Relaxed structures: Si0.78125Ge0.21875/Si0.15625Ge0.84375 on Si0.75Ge0.25(001)

Each layer is strained to the substrate's lattice, and an alloy is one quasirandom cell.

A superlattice of the two layers (Ge49Si47), relaxed in r2SCAN:
96
Lattice="7.7584 0 0 0 7.7584 0 0 0 33.5095" pbc="T T T"
Si 3.893 0.036 0.695
Si 7.748 0.01 0.71
Ge 3.891 3.843 0.687
Si 7.75 3.869 0.726
Si 1.94 0.036 2.02
Si 5.821 0.005 2.066
Si 1.925 3.845 2.057
Si 5.836 3.876 2.092
Si 1.935 1.927 3.416
Si 5.826 1.933 3.429
Ge 1.943 5.833 3.401
Si 5.819 5.827 3.427
Si 0.006 1.932 4.777
Si 3.876 1.911 4.754
Si 3.897 5.849 4.786
Si 7.744 5.828 4.789
Si 0 0.004 6.138
Si 3.882 0.012 6.15
Si 0.024 3.878 6.117
Ge 3.856 3.87 6.128
Si 1.931 0.02 7.489
Si 5.829 0.024 7.493
Si 1.91 3.86 7.513
Ge 5.851 3.857 7.52
Si 1.906 1.932 8.861
Si 5.853 1.907 8.885
Ge 1.932 5.826 8.887
Ge 5.827 5.855 8.913
Ge 3.877 1.911 10.228
Si 0.002 1.928 10.257
Si 0.006 5.828 10.306
Si 3.873 5.844 10.28
Si 0.004 0.01 11.636
Si 7.756 3.868 11.62
Si 3.875 7.744 11.647
Ge 3.881 3.893 11.652
Si 1.937 0.021 12.982
Si 5.822 0 12.985
Si 1.904 3.856 12.999
Si 5.854 3.877 13.013
Si 5.825 1.931 14.345
Si 1.932 1.933 14.352
Ge 1.924 5.824 14.369
Si 5.833 5.827 14.351
Si 3.881 1.94 15.68
Si 7.755 1.908 15.703
Si 3.912 5.818 15.707
Si 7.724 5.849 15.752
Ge 3.889 0.008 17.083
Si 7.745 0.017 17.097
Ge 3.891 3.871 17.084
Ge 7.745 3.862 17.086
Ge 1.912 0.007 18.497
Ge 5.843 0.041 18.534
Ge 1.937 3.873 18.517
Ge 5.819 3.838 18.555
Ge 1.925 5.823 19.941
Ge 5.832 5.823 19.943
Ge 1.954 1.936 19.967
Si 5.804 1.935 19.981
Si 3.901 1.936 21.346
Ge 7.734 1.939 21.396
Ge -0.001 5.819 21.415
Ge 3.879 5.822 21.361
Ge 3.882 0.03 22.772
Si 7.756 0.004 22.794
Ge 3.882 3.849 22.772
Si 7.756 3.875 22.794
Ge 1.916 0.007 24.197
Ge 5.843 0.004 24.201
Ge 1.911 3.872 24.202
Ge 5.847 3.876 24.206
Ge 1.93 5.822 25.648
Ge 5.827 5.822 25.648
Ge 1.926 1.937 25.654
Ge 5.831 1.937 25.654
Ge 0 1.915 27.116
Ge 3.879 1.939 27.078
Ge 3.882 5.819 27.082
Ge 7.754 5.844 27.121
Ge 3.882 0.002 28.526
Si 7.753 0.007 28.531
Ge 3.882 3.876 28.526
Ge 7.754 3.872 28.543
Ge 1.91 0.004 29.939
Ge 5.846 0.028 29.958
Ge 5.812 3.849 29.99
Ge 1.945 3.874 29.973
Ge 1.958 1.929 31.414
Si 5.802 1.929 31.399
Ge 1.931 5.827 31.393
Ge 5.827 5.826 31.389
Si 3.913 1.907 32.788
Ge 7.722 1.942 32.818
Ge 3.882 5.853 32.821
Ge 7.756 5.816 32.852
